Relaxed structures from a DFT study of interstitial H in amorphous In-Ga-Zn oxide (In:Ga:Zn = 2:1:2)

They can include metastable forms and reference structures, such as a clean host or a free molecule. Learned potentials proposed many of the starting structures, and made any amorphous part.

A periodic cell (Ga14HIn28O91Zn28, charge +1), relaxed in r2SCAN:
162
Lattice="12.6937 0 0 0 12.6937 0 0 0 12.6937" pbc="T T T"
Zn 12.204 4.343 0.11
O 10.03 0.352 0.238
In 10.514 9.186 0.227
Zn 6.845 10.052 0.258
O 8.809 10.576 0.36
O 3.981 6.409 0.531
O 0.388 12.623 0.535
Ga 5.78 6.508 0.559
O 6.918 8.168 0.639
O 2.806 1.785 1.204
In 2.729 4.789 1.173
Ga 4.633 2.088 1.36
In 1.059 10.743 1.37
O 5.8 11.31 1.353
In 11.566 1.17 1.519
O 4.674 3.907 1.557
O 2.559 9.318 1.61
Ga 9.09 11.971 1.57
In 12.244 7.219 1.73
In 8.128 2.799 1.759
H 5.22 8.681 1.782
O 12 9.71 1.798
O 11.909 5.056 1.856
O 10.108 7.851 1.861
O 7.959 0.734 2.09
O 1.624 6.545 2.095
In 8.254 7.078 2.074
O 6.352 6.19 2.28
In 3.952 10.839 2.318
O 10.135 2.647 2.41
O 4.807 8.834 2.65
O 5.192 1.026 2.735
O 10.588 12.175 2.74
Ga 2.801 7.865 2.76
Ga 6.5 12.297 2.85
O 2.142 3.809 2.976
O 2.135 11.745 2.97
In 1.963 1.643 3.075
Ga 10.719 4.281 3.058
O 8.046 11.215 3.07
O 12.653 1.527 3.26
O 7.215 3.678 3.296
O 9.346 5.536 3.253
In 5.308 4.658 3.434
Zn 11.341 10.432 3.496
In 0.903 5.255 3.734
O 3.852 6.526 3.805
O 12.237 7.061 3.823
O 7.76 8.121 3.841
In 5.774 7.597 4.05
In 9.293 0.54 4.055
Zn 10.29 7.286 4.08
O 5.135 11.471 4.078
O 2.083 8.64 4.377
O 11.903 4.14 4.561
In 8.424 9.929 4.626
O 10.323 9.175 4.681
In 4.753 0.812 4.81
O 7.286 0.848 4.776
O 5.004 3.02 4.831
Zn 1.852 10.902 4.753
O 2.7 1.037 4.923
Zn 6.975 2.754 4.947
Zn 12.084 2.069 5.034
Zn 8.257 5.365 4.959
Zn 0.151 8.508 5.042
O 12.598 10.551 5.049
O 6.35 5.793 5.068
O 10.167 1.994 5.187
O 9.479 11.823 5.641
O 1.3 5.831 5.722
O 9.887 6.182 5.758
In 3.023 7.319 5.788
O 4.979 8.29 5.932
O 7.128 10.489 6.111
O 8.009 3.782 6.242
Zn 4.167 3.818 6.333
In 11.842 5.448 6.311
In 4.984 10.505 6.309
O 2.958 10.904 6.309
Ga 1.895 1.541 6.505
O 2.222 3.348 6.527
O 0.141 1.047 6.556
Ga 9.559 2.836 6.639
O 11.975 7.655 6.603
In 11.214 11.127 6.633
In 7.572 12.55 6.616
O 5.404 0.071 6.674
Zn 6.157 6.838 6.757
O 3.734 5.67 7.036
In 9.971 7.733 7.169
O 7.87 7.804 7.207
O 10.843 3.864 7.417
Ga 1.956 4.96 7.382
O 2.052 8.233 7.469
O 8.519 1.674 7.746
O 5.118 2.982 7.82
O 9.988 9.723 7.867
Zn 2.068 10.31 7.912
O 2.574 1 8.135
Zn 4.53 1.056 8.094
In 7.732 9.715 8.101
O 0.168 10.822 8.115
In 7.062 3.516 8.199
O 0.397 5.606 8.237
O 6.461 5.609 8.24
Zn 0.354 7.616 8.188
O 5.686 10.276 8.327
Zn 0.162 0.135 8.413
O 10.886 12.453 8.403
O 8.003 11.82 8.55
Ga 9.5 0.715 9.034
O 9.897 6.508 9.037
Zn 7.897 6.683 8.996
Zn 2.881 7.923 9.136
O 2.687 4.457 9.18
In 4.63 5.182 9.17
Zn 2.185 2.508 9.319
Zn 11.358 10.065 9.301
In 10.449 4.317 9.395
O 8.396 4.128 9.638
O 3.054 9.868 9.584
O 5.612 0.847 9.717
O 0.391 3.188 9.744
O 12.069 8.246 9.736
O 7.256 8.44 9.835
O 4.483 7.147 9.865
In 5.26 9.271 10.045
Ga 6.896 12.283 9.962
O 10.438 2.13 10.051
In 1.025 5.148 10.37
O 0.464 0.462 10.452
O 5.617 3.763 10.453
O 8.489 0.421 10.64
O 1.848 7.11 10.67
Ga 10.899 7.069 10.662
Ga 12.175 2.015 10.753
O 3.14 1.958 10.918
Ga 4.961 2.135 10.905
O 11.529 5.288 10.943
O 10.944 10.596 11.163
O 6.323 11.086 11.227
Zn 7.333 4.238 11.294
Zn 0.663 8.498 11.291
Zn 7.721 7.665 11.536
Zn 2.967 10.305 11.499
Zn 9.45 11.707 11.526
Zn 12.494 11.666 11.504
O 9.568 7.923 11.55
Zn 3.509 7.391 11.689
Zn 9.45 1.891 11.807
O 6.88 5.964 11.924
O 4.453 9.082 11.947
O 1.057 10.235 11.937
In 2.087 0.771 12.222
O 1.389 4.546 12.342
O 12.035 7.668 12.421
Zn 5.195 12.235 12.406
O 5.511 1.474 12.549
O 11.797 2.475 12.496
O 8.388 3.252 12.525
O 3.315 11.831 12.669

A periodic cell (Ga14HIn28O91Zn28, charge +1), relaxed in HSE06:
162
Lattice="12.6937 0 0 0 12.6937 0 0 0 12.6937" pbc="T T T"
Zn 12.244 4.33 0.119
O 10.031 0.385 0.241
In 10.533 9.197 0.208
Zn 6.866 10.111 0.252
O 8.836 10.6 0.36
O 4.001 6.389 0.484
O 0.408 12.586 0.539
Ga 5.787 6.561 0.562
O 6.913 8.218 0.66
In 2.729 4.841 1.173
O 2.821 1.741 1.268
Ga 4.635 2.091 1.395
In 1.119 10.697 1.363
O 5.801 11.351 1.363
In 11.587 1.162 1.509
O 4.632 3.906 1.61
O 2.636 9.277 1.631
Ga 9.105 11.988 1.571
In 12.194 7.224 1.729
In 8.173 2.786 1.766
O 11.895 5.077 1.843
O 10.084 7.876 1.819
O 12.035 9.698 1.78
H 5.493 8.767 1.855
O 7.994 0.74 2.115
O 1.583 6.558 2.092
In 8.25 7.104 2.091
O 6.36 6.207 2.275
O 10.172 2.68 2.375
In 4 10.794 2.361
O 4.987 8.913 2.669
O 10.596 12.178 2.737
O 5.259 1.074 2.769
Ga 2.746 7.85 2.784
O 2.091 3.871 2.949
Ga 6.517 12.317 2.865
Ga 10.717 4.305 3.048
O 2.169 11.642 2.972
In 1.95 1.767 3.108
O 8.055 11.218 3.071
O 12.662 1.523 3.25
O 7.257 3.682 3.285
O 9.352 5.565 3.255
In 5.368 4.651 3.42
Zn 11.351 10.419 3.474
In 0.862 5.292 3.734
O 3.838 6.591 3.781
O 12.2 7.068 3.814
O 7.767 8.09 3.88
In 9.306 0.489 4.077
Zn 10.264 7.289 4.127
In 5.763 7.598 4.063
O 5.152 11.502 4.09
O 2.037 8.624 4.395
O 11.886 4.154 4.56
In 8.402 9.92 4.616
O 10.301 9.191 4.657
Zn 1.837 10.838 4.746
In 4.736 0.812 4.805
O 7.319 0.829 4.783
O 5.024 3.028 4.828
O 2.698 1.072 4.902
Zn 6.986 2.724 4.914
Zn 8.248 5.359 4.949
Zn 12.081 2.05 5.026
O 6.33 5.788 5.06
Zn 0.111 8.488 5.066
O 12.571 10.53 5.061
O 10.168 1.971 5.172
O 1.277 5.843 5.71
O 9.466 11.793 5.655
O 9.866 6.169 5.787
In 3.01 7.326 5.787
O 4.961 8.286 5.931
O 7.117 10.481 6.104
O 8.017 3.762 6.217
Zn 4.185 3.831 6.328
In 11.823 5.431 6.321
In 4.977 10.505 6.31
O 2.961 10.883 6.295
Ga 1.919 1.564 6.509
O 2.24 3.368 6.476
O 0.168 1.092 6.572
Ga 9.564 2.816 6.62
O 11.923 7.629 6.619
In 11.175 11.056 6.631
In 7.562 12.533 6.612
O 5.41 0.095 6.663
Zn 6.132 6.835 6.762
O 3.722 5.683 7.016
In 9.937 7.685 7.224
O 7.846 7.807 7.228
O 10.806 3.865 7.431
Ga 1.956 4.955 7.359
O 2.022 8.219 7.456
O 8.523 1.669 7.729
O 5.144 3.037 7.845
O 9.964 9.686 7.876
Zn 2.042 10.297 7.89
O 2.637 1.047 8.114
Zn 4.581 1.094 8.1
In 7.714 9.72 8.097
O 0.132 10.809 8.1
In 7.092 3.544 8.155
O 0.391 5.574 8.213
O 6.457 5.604 8.247
Zn 0.339 7.578 8.18
O 5.671 10.238 8.302
Zn 0.095 0.129 8.384
O 10.841 12.441 8.354
O 7.952 11.817 8.544
Ga 9.5 0.727 9.019
Zn 7.841 6.723 9.019
O 9.843 6.481 9.068
Zn 2.88 7.919 9.112
O 2.679 4.447 9.15
In 4.623 5.151 9.163
Zn 2.185 2.489 9.343
Zn 11.349 10.03 9.304
In 10.402 4.306 9.407
O 3.043 9.859 9.548
O 5.627 0.892 9.746
O 8.366 4.053 9.661
O 12.053 8.212 9.73
O 0.401 3.174 9.759
O 4.484 7.127 9.817
O 7.248 8.467 9.854
In 5.248 9.257 10.018
Ga 6.893 12.308 9.977
O 10.443 2.125 10.065
O 0.432 0.443 10.414
In 1.025 5.126 10.351
O 5.532 3.812 10.545
O 8.512 0.4 10.62
O 1.843 7.085 10.633
Ga 10.889 7.05 10.673
Ga 12.181 2 10.759
Ga 4.933 2.155 10.94
O 11.518 5.271 10.919
O 3.115 1.943 10.956
O 10.977 10.599 11.164
O 6.311 11.113 11.228
Zn 7.288 4.257 11.31
Zn 0.654 8.45 11.287
O 9.58 7.968 11.521
Zn 2.97 10.304 11.456
Zn 12.557 11.636 11.496
Zn 9.498 11.72 11.535
Zn 3.519 7.363 11.642
Zn 7.738 7.71 11.565
Zn 9.39 1.883 11.778
O 4.441 9.064 11.889
O 6.932 6.001 11.97
O 1.077 10.178 11.951
In 2.088 0.775 12.277
O 1.413 4.584 12.335
O 12.017 7.644 12.419
Zn 5.167 12.245 12.415
O 11.904 2.452 12.514
O 8.334 3.224 12.528
O 5.481 1.483 12.572
O 3.296 11.824 12.624

A periodic cell (Ga14HIn28O91Zn28, charge -1), relaxed in r2SCAN:
162
Lattice="12.6937 0 0 0 12.6937 0 0 0 12.6937" pbc="T T T"
H 2.681 9.098 0.011
Zn 12.144 4.372 0.088
O 10.102 0.275 0.178
Ga 5.697 6.841 0.278
In 10.341 9.101 0.251
Zn 6.745 9.771 0.313
O 8.682 10.562 0.414
O 7.4 7.942 0.49
O 0.398 0.013 0.614
In 2.789 4.705 1.086
O 2.827 1.663 1.177
Ga 4.641 2.016 1.334
In 0.824 10.732 1.374
O 5.831 11.196 1.36
In 11.55 1.233 1.526
O 4.68 3.82 1.534
O 11.48 10.267 1.598
Ga 9.185 11.95 1.564
In 8.106 2.786 1.733
In 12.407 7.228 1.7
O 11.892 5.071 1.838
O 10.172 7.746 1.931
O 1.183 8.802 1.946
O 7.942 0.715 1.997
O 1.757 6.327 2.086
O 6.115 6.33 2.074
In 8.214 6.988 2.14
O 10.111 2.685 2.389
In 4.023 10.864 2.399
O 4.16 8.81 2.566
O 5.171 0.933 2.712
Ga 6.54 12.265 2.785
O 10.564 12.373 2.814
Ga 2.553 7.88 2.864
O 2.134 11.5 2.939
O 2.208 3.732 2.959
Ga 10.708 4.308 3.044
In 1.989 1.641 3.061
O 12.684 1.553 3.249
O 7.13 3.695 3.205
O 8.125 11.31 3.165
O 9.27 5.492 3.276
In 5.258 4.745 3.368
Zn 11.234 10.5 3.498
O 7.489 8.321 3.605
In 0.965 5.163 3.73
O 12.326 6.982 3.826
In 5.533 7.726 3.847
O 3.772 6.467 3.892
Zn 10.386 7.232 3.961
In 9.217 0.585 4.084
O 5.226 11.456 4.097
O 11.907 4.12 4.522
O 1.999 8.602 4.562
O 10.274 9.104 4.642
In 8.38 9.876 4.619
In 4.848 0.88 4.826
O 7.245 0.971 4.834
O 4.979 3.093 4.796
Zn 1.84 10.722 4.778
O 2.76 1.077 4.927
O 6.361 5.929 4.944
Zn 12.035 2.063 4.996
Zn 6.96 2.919 4.95
Zn 0.06 8.504 5.034
O 12.528 10.56 5.023
Zn 8.243 5.501 5.079
O 10.113 2.066 5.179
O 9.97 6.188 5.694
O 9.488 11.864 5.667
O 1.325 5.63 5.771
In 3.023 7.294 5.849
O 4.965 8.337 5.906
O 7.154 10.468 6.151
O 7.993 3.869 6.294
In 11.918 5.415 6.306
In 5.014 10.5 6.297
O 2.976 10.885 6.324
Zn 4.271 3.786 6.443
O 0.114 1.002 6.454
Ga 1.871 1.462 6.508
O 12.043 7.598 6.612
In 7.589 12.573 6.618
Ga 9.53 2.886 6.66
Zn 5.964 6.73 6.746
In 11.279 11.301 6.663
O 5.396 12.644 6.654
O 3.809 5.644 6.907
O 2.353 3.198 7.016
O 7.903 7.733 7.092
In 10.027 7.759 7.08
O 10.883 3.872 7.4
Ga 2.124 4.989 7.499
O 2.087 8.253 7.542
O 5.258 2.607 7.603
O 8.534 1.698 7.763
O 10.058 9.742 7.798
Zn 2.112 10.286 7.942
Zn 4.415 0.863 8.074
In 7.833 9.656 8.05
O 0.225 10.833 8.141
O 2.423 0.782 8.164
Zn 0.386 7.614 8.216
In 6.976 3.472 8.276
O 6.359 5.543 8.267
O 0.554 5.624 8.319
O 10.975 12.53 8.437
O 5.842 10.51 8.524
O 8.136 11.81 8.503
Zn 0.328 0.094 8.557
Zn 7.96 6.548 8.811
O 10.003 6.512 8.935
Ga 9.479 0.673 9.055
Zn 2.32 2.595 9.206
O 2.955 4.62 9.348
Zn 2.821 7.933 9.273
Zn 11.347 10.122 9.313
In 10.477 4.329 9.377
O 4.595 7.382 9.438
O 8.412 4.278 9.582
O 5.461 0.605 9.703
O 0.511 3.189 9.73
O 12.101 8.305 9.721
O 7.351 8.388 9.687
O 3.182 9.9 9.684
Ga 6.694 11.964 9.693
In 4.885 5.428 9.878
O 10.451 2.171 10.031
In 5.361 9.2 10.114
O 5.794 3.522 10.332
In 1.145 5.157 10.416
O 8.402 0.429 10.602
O 0.413 0.465 10.577
Ga 10.979 7.07 10.601
Ga 12.2 2.085 10.737
O 1.83 7.181 10.766
O 3.158 1.931 10.862
Ga 4.989 1.971 10.863
O 11.579 5.291 10.911
O 10.744 10.623 11.099
O 6.367 10.964 11.226
Zn 7.414 4.238 11.298
Zn 7.797 7.483 11.316
Zn 0.593 8.604 11.337
O 6.535 5.957 11.467
O 9.604 7.842 11.459
Zn 2.753 10.338 11.475
Zn 9.151 11.617 11.503
Zn 12.13 11.817 11.698
Zn 9.437 1.807 11.771
O 0.827 10.418 11.904
O 5.162 8.543 12.14
In 2.079 0.702 12.161
Zn 3.206 7.709 12.162
O 1.342 4.453 12.357
O 11.995 7.695 12.419
Zn 5.283 12.133 12.378
O 5.531 1.383 12.534
O 11.726 2.509 12.471
O 8.449 3.258 12.504
O 3.996 6.073 12.649
O 3.374 11.771 12.599

A periodic cell (Ga14HIn28O91Zn28, charge -1), relaxed in HSE06:
162
Lattice="12.6937 0 0 0 12.6937 0 0 0 12.6937" pbc="T T T"
Zn 12.237 4.356 0.127
O 10.05 0.362 0.192
O 4.049 6.185 0.258
In 10.375 9.131 0.298
Zn 6.75 9.859 0.33
Ga 5.761 6.913 0.364
O 8.729 10.616 0.413
O 7.471 8.104 0.636
O 0.4 12.665 0.573
In 2.797 4.768 1.123
O 2.86 1.557 1.252
In 0.882 10.693 1.337
Ga 4.647 2.02 1.361
O 5.816 11.259 1.385
In 11.558 1.216 1.515
O 4.649 3.811 1.59
O 11.564 10.238 1.619
Ga 9.167 12 1.561
In 8.162 2.811 1.735
In 12.433 7.245 1.73
O 11.934 5.095 1.849
O 1.271 8.764 1.854
O 10.213 7.778 1.955
O 7.973 0.754 2.053
O 1.756 6.321 2.179
O 6.198 6.374 2.152
In 8.258 7.049 2.192
O 10.156 2.727 2.366
In 4.063 10.831 2.452
O 4.202 8.794 2.608
O 5.243 0.982 2.736
Ga 6.556 12.3 2.809
O 10.564 12.362 2.797
O 2.138 3.738 2.923
Ga 2.587 7.876 2.85
O 2.16 11.406 2.919
Ga 10.748 4.337 3.036
In 1.973 1.69 3.083
O 7.198 3.723 3.206
O 8.115 11.31 3.156
O 12.68 1.511 3.256
In 5.334 4.76 3.343
O 9.326 5.523 3.271
Zn 11.257 10.494 3.5
O 7.527 8.291 3.734
In 0.964 5.173 3.769
O 12.316 7.011 3.841
In 5.559 7.716 3.855
O 3.833 6.428 3.955
Zn 10.397 7.3 4.013
In 9.236 0.549 4.092
O 5.237 11.478 4.118
O 11.908 4.131 4.55
O 2.036 8.583 4.553
In 8.366 9.915 4.642
O 10.261 9.174 4.66
In 4.829 0.858 4.801
O 7.278 0.945 4.83
O 5.01 3.072 4.758
Zn 1.853 10.7 4.776
O 2.755 0.987 4.879
Zn 6.973 2.875 4.905
O 6.409 5.904 4.939
Zn 12.057 2.04 5.011
Zn 8.288 5.43 5.006
Zn 0.115 8.472 5.084
O 12.54 10.536 5.052
O 10.142 2.005 5.195
O 1.308 5.755 5.75
O 9.947 6.218 5.723
O 9.456 11.823 5.661
In 3.058 7.272 5.855
O 4.98 8.339 5.931
O 8.018 3.829 6.246
O 7.125 10.474 6.178
Zn 4.201 3.836 6.297
In 11.863 5.428 6.304
O 2.984 10.873 6.342
In 5.008 10.521 6.377
O 0.17 1.046 6.52
Ga 1.925 1.495 6.464
O 2.271 3.298 6.491
Zn 6.221 6.878 6.63
O 12.004 7.616 6.648
In 7.578 12.562 6.604
O 5.409 0.03 6.657
Ga 9.539 2.841 6.651
In 11.204 11.159 6.656
O 3.718 5.642 7.094
In 10.014 7.719 7.177
O 7.924 7.801 7.152
O 10.813 3.881 7.423
Ga 1.969 4.876 7.392
O 2.059 8.235 7.507
O 5.188 2.885 7.677
O 8.486 1.712 7.76
O 10.03 9.714 7.848
Zn 2.055 10.276 7.927
O 2.565 0.978 8.114
Zn 4.517 1.05 8.054
In 7.815 9.69 8.1
O 0.176 10.856 8.135
In 7.035 3.532 8.201
O 0.412 5.523 8.221
O 6.394 5.624 8.163
Zn 0.388 7.526 8.237
O 10.866 12.558 8.305
Zn 0.132 0.164 8.438
O 5.819 10.48 8.541
O 8.08 11.825 8.492
Zn 7.915 6.588 8.945
Ga 9.424 0.669 9.036
O 9.946 6.507 9.006
O 2.726 4.383 9.188
In 4.627 5.233 9.22
Zn 2.873 7.92 9.171
Zn 11.375 10.047 9.338
Zn 2.177 2.439 9.366
In 10.412 4.326 9.399
O 8.349 4.274 9.602
O 3.226 9.84 9.623
O 5.539 0.748 9.681
O 0.386 3.142 9.742
O 12.113 8.26 9.733
O 7.319 8.388 9.732
Ga 6.688 12.032 9.734
O 4.457 7.18 9.904
O 10.378 2.145 10.07
In 5.371 9.176 10.153
O 5.633 3.666 10.336
In 1.035 5.079 10.357
O 0.393 0.469 10.476
O 1.746 7.044 10.547
O 8.367 0.376 10.584
Ga 10.982 7.079 10.663
Ga 12.119 2.026 10.779
Ga 4.968 2.053 10.88
O 11.529 5.274 10.917
O 3.14 1.879 10.952
O 10.803 10.672 11.076
O 6.314 11.016 11.218
Zn 7.265 4.295 11.31
O 9.651 8.028 11.41
Zn 0.674 8.477 11.38
Zn 7.852 7.604 11.457
Zn 2.797 10.225 11.453
Zn 9.239 11.643 11.517
Zn 12.268 11.761 11.599
Zn 9.27 1.791 11.741
O 6.799 6.045 11.77
Zn 3.381 7.441 11.753
O 0.875 10.338 11.888
In 2.103 0.649 12.229
O 5.266 8.614 12.176
O 1.408 4.525 12.329
O 11.999 7.654 12.439
H 2.646 8.779 12.368
Zn 5.234 12.157 12.393
O 5.495 1.408 12.532
O 11.852 2.497 12.522
O 8.297 3.212 12.481
O 3.351 11.69 12.565

A periodic cell (Ga14HIn28O91Zn28, charge -1), relaxed in r2SCAN:
162
Lattice="12.6937 0 0 0 12.6937 0 0 0 12.6937" pbc="T T T"
Zn 12.135 4.395 0.058
O 10.131 0.284 0.155
O 3.893 6.222 0.2
In 10.434 9.096 0.226
Zn 6.843 9.973 0.338
O 6.912 8.067 0.436
O 8.788 10.552 0.433
Ga 5.634 6.58 0.46
O 0.45 12.607 0.654
O 2.815 2.212 0.932
In 2.772 4.579 1.126
O 1.85 8.577 1.229
In 1.081 10.575 1.214
Ga 4.665 2.094 1.332
O 5.902 11.341 1.38
In 11.603 1.222 1.482
O 4.795 3.909 1.583
In 12.563 7.293 1.612
Ga 9.197 11.984 1.561
O 11.91 9.777 1.721
O 11.904 5.148 1.78
O 10.042 7.817 1.846
In 8.11 2.854 1.854
O 8.079 0.764 2.032
In 8.16 7.12 2.05
O 6.271 6.207 2.156
O 1.753 6.267 2.155
O 10.166 2.717 2.331
In 4.142 10.792 2.39
O 4.364 8.748 2.599
H 3.217 0.422 2.7
O 5.47 1.225 2.738
O 10.673 12.244 2.742
Ga 2.754 7.766 2.773
Ga 10.717 4.367 2.95
O 2.182 11.026 2.889
Ga 6.616 12.404 2.862
In 2.065 1.708 3.038
O 0.046 1.671 3.143
O 2.294 3.775 3.106
O 9.287 5.548 3.171
O 8.173 11.331 3.165
O 7.253 3.755 3.422
In 5.274 4.699 3.488
Zn 11.371 10.445 3.47
O 7.536 8.367 3.622
In 0.935 5.184 3.747
O 12.303 7.072 3.699
O 3.854 6.437 3.879
Zn 10.355 7.21 3.864
In 5.627 7.708 3.959
In 9.332 0.519 4.077
O 5.247 11.556 4.052
O 1.966 8.463 4.398
O 11.868 4.178 4.479
O 10.337 9.067 4.573
In 8.487 9.91 4.632
Zn 1.887 10.541 4.723
In 4.678 0.846 4.755
O 7.337 0.863 4.792
Zn 12.012 2.158 4.842
O 4.964 3.044 4.881
Zn 8.225 5.335 4.923
Zn 6.919 2.748 5.023
O 6.366 5.92 5.003
Zn 12.678 8.497 5.02
O 12.604 10.559 5.034
O 2.662 1.161 5.074
O 10.1 2.105 5.118
O 9.902 6.147 5.652
O 9.635 11.877 5.7
O 1.254 5.621 5.787
In 3.006 7.259 5.806
O 4.939 8.33 5.945
O 7.194 10.472 6.131
O 3.033 10.825 6.212
O 12.652 0.958 6.28
O 7.945 3.795 6.331
In 11.841 5.402 6.315
In 5.063 10.507 6.331
Zn 4.164 3.707 6.495
Ga 1.71 1.43 6.585
Ga 9.514 2.852 6.645
O 11.97 7.569 6.579
In 11.581 11.726 6.586
In 7.616 12.554 6.613
O 5.392 12.677 6.611
Zn 5.981 6.733 6.784
O 3.744 5.589 6.884
In 9.936 7.723 7.035
O 7.8 7.722 7.13
O 2.208 3.169 7.152
O 10.849 3.845 7.412
Ga 2.046 5.017 7.511
O 2.046 8.179 7.497
O 8.595 1.62 7.747
O 5.153 2.617 7.731
Zn 2.141 10.21 7.783
O 9.9 9.617 7.87
Zn 4.391 0.807 8.074
In 7.792 9.643 8.089
O 0.281 10.815 8.067
O 2.353 0.688 8.171
Zn 0.311 7.648 8.183
In 6.933 3.459 8.288
O 6.349 5.525 8.308
O 0.481 5.659 8.336
O 5.842 10.528 8.524
O 8.134 11.807 8.511
O 11.005 12.357 8.611
O 9.883 6.465 8.948
Zn 7.885 6.608 8.851
Zn 0.731 12.472 8.907
Ga 9.501 0.604 9.063
Zn 2.276 2.669 9.197
Zn 11.209 10.216 9.189
Zn 2.794 7.979 9.282
In 10.411 4.295 9.391
O 2.886 4.698 9.364
O 4.579 7.402 9.39
O 3.11 9.984 9.479
O 5.465 0.584 9.709
O 8.367 4.116 9.655
O 11.961 8.323 9.661
O 0.465 3.223 9.75
In 4.825 5.443 9.829
O 7.249 8.397 9.763
Ga 6.751 11.995 9.755
O 10.424 2.116 10.074
In 5.257 9.248 10.104
O 5.715 3.557 10.364
In 1.076 5.235 10.417
O 8.396 0.367 10.626
Ga 10.854 7.07 10.566
O 0.456 0.474 10.679
O 3.127 1.873 10.733
Ga 12.182 2.074 10.721
Ga 4.942 1.973 10.826
O 1.814 7.263 10.79
O 11.504 5.303 10.899
Zn 0.504 8.659 11.175
O 10.846 10.565 11.165
Zn 7.336 4.195 11.34
Zn 2.932 10.514 11.314
O 6.378 10.972 11.271
Zn 7.672 7.502 11.389
Zn 9.28 11.617 11.504
O 6.444 5.927 11.562
O 9.504 7.762 11.561
Zn 12.236 11.764 11.739
Zn 9.339 1.803 11.786
O 1.011 10.386 11.765
O 4.261 9.157 11.953
In 2.075 0.847 12.236
O 1.324 4.636 12.364
O 12 7.703 12.358
Zn 2.927 7.807 12.398
Zn 5.239 12.17 12.384
O 5.485 1.415 12.507
O 11.86 2.501 12.48
O 8.36 3.224 12.576
O 3.321 11.889 12.645

A periodic cell (Ga14HIn28O91Zn28, charge -1), relaxed in HSE06:
162
Lattice="12.6937 0 0 0 12.6937 0 0 0 12.6937" pbc="T T T"
Zn 12.15 4.388 0.051
O 10.109 0.316 0.175
O 3.9 6.227 0.242
In 10.444 9.093 0.24
Zn 6.859 9.996 0.339
O 8.804 10.567 0.445
Ga 5.643 6.577 0.459
O 6.899 8.085 0.453
O 0.459 12.595 0.646
O 2.811 2.218 0.923
In 2.762 4.582 1.137
O 1.852 8.561 1.244
In 1.091 10.561 1.219
Ga 4.652 2.096 1.344
O 5.893 11.344 1.394
In 11.608 1.217 1.467
O 4.761 3.905 1.617
In 12.595 7.287 1.613
Ga 9.192 12.001 1.572
O 11.918 9.79 1.723
O 11.896 5.177 1.755
In 8.148 2.847 1.851
O 9.996 7.854 1.854
O 8.078 0.772 2.061
O 6.283 6.2 2.149
In 8.14 7.14 2.062
O 1.757 6.26 2.182
O 10.193 2.753 2.291
In 4.174 10.766 2.433
O 4.363 8.735 2.623
H 3.196 0.435 2.688
O 5.45 1.216 2.747
O 10.659 12.254 2.749
Ga 2.758 7.756 2.788
Ga 10.72 4.399 2.925
O 2.214 11.004 2.872
Ga 6.615 12.416 2.876
In 2.052 1.711 3.031
O 0.042 1.637 3.128
O 2.232 3.766 3.085
O 9.289 5.567 3.165
O 8.168 11.336 3.176
O 7.265 3.741 3.4
In 5.302 4.696 3.484
Zn 11.361 10.449 3.473
O 7.506 8.368 3.633
O 12.297 7.085 3.686
In 0.928 5.19 3.76
O 3.861 6.427 3.893
Zn 10.352 7.236 3.85
In 5.615 7.692 3.969
In 9.333 0.49 4.102
O 5.255 11.566 4.062
O 1.968 8.443 4.413
O 11.856 4.192 4.459
O 10.309 9.088 4.569
In 8.461 9.901 4.623
Zn 1.884 10.528 4.709
In 4.671 0.847 4.754
O 7.348 0.853 4.802
Zn 12.001 2.161 4.809
O 4.974 3.047 4.876
Zn 8.237 5.325 4.911
Zn 6.926 2.739 5.004
O 6.376 5.912 4.993
Zn 12.673 8.488 5.033
O 12.604 10.555 5.038
O 2.67 1.178 5.068
O 10.094 2.103 5.096
O 9.893 6.162 5.655
O 9.657 11.886 5.723
O 1.218 5.609 5.79
In 3.017 7.263 5.816
O 4.941 8.326 5.944
O 7.196 10.473 6.131
O 3.049 10.789 6.196
O 12.664 0.976 6.265
O 7.952 3.778 6.323
In 11.816 5.402 6.297
In 5.07 10.508 6.354
Zn 4.162 3.708 6.487
Ga 1.719 1.443 6.578
Ga 9.52 2.838 6.633
O 11.945 7.558 6.585
In 11.61 11.76 6.585
In 7.617 12.545 6.612
O 5.396 12.68 6.601
Zn 6.008 6.739 6.767
O 3.714 5.587 6.877
O 2.211 3.173 7.147
O 7.79 7.737 7.136
In 9.92 7.711 7.054
O 10.83 3.859 7.407
Ga 2.026 5.013 7.502
O 2.038 8.152 7.504
O 8.615 1.603 7.728
O 5.173 2.64 7.731
Zn 2.138 10.176 7.759
O 9.869 9.576 7.911
Zn 4.429 0.824 8.075
In 7.781 9.65 8.096
O 0.297 10.841 8.057
O 2.384 0.702 8.15
Zn 0.296 7.622 8.183
In 6.944 3.475 8.27
O 6.353 5.525 8.303
O 0.477 5.646 8.344
O 5.833 10.509 8.515
O 8.105 11.808 8.507
O 10.98 12.326 8.597
Zn 7.853 6.649 8.861
Zn 0.826 12.458 8.917
Ga 9.504 0.595 9.048
O 9.847 6.452 8.958
Zn 2.284 2.683 9.202
Zn 11.195 10.225 9.183
Zn 2.804 7.977 9.289
In 10.391 4.292 9.384
O 2.88 4.705 9.357
O 4.584 7.389 9.417
O 3.11 9.98 9.459
O 5.493 0.609 9.716
O 8.363 4.056 9.655
O 11.95 8.311 9.662
O 0.477 3.222 9.763
In 4.816 5.429 9.793
O 7.242 8.41 9.777
Ga 6.767 12.014 9.781
O 10.438 2.109 10.068
In 5.252 9.247 10.095
O 5.688 3.578 10.377
In 1.076 5.233 10.413
O 8.418 0.348 10.614
Ga 10.833 7.066 10.554
O 0.473 0.469 10.668
O 3.13 1.865 10.728
Ga 12.191 2.065 10.713
Ga 4.938 1.984 10.838
O 1.808 7.258 10.786
O 11.489 5.302 10.876
Zn 0.483 8.633 11.184
O 10.871 10.566 11.177
Zn 7.324 4.199 11.336
Zn 2.93 10.504 11.3
O 6.37 10.983 11.272
Zn 7.676 7.535 11.417
Zn 9.322 11.628 11.526
O 6.47 5.94 11.577
O 9.513 7.781 11.563
Zn 12.285 11.741 11.726
Zn 9.322 1.808 11.762
O 1.026 10.351 11.783
O 4.253 9.149 11.925
In 2.079 0.854 12.238
O 1.333 4.673 12.363
O 11.993 7.698 12.389
Zn 2.934 7.793 12.396
Zn 5.228 12.177 12.399
O 5.471 1.427 12.518
O 11.909 2.489 12.477
O 8.331 3.206 12.575
O 3.315 11.908 12.588
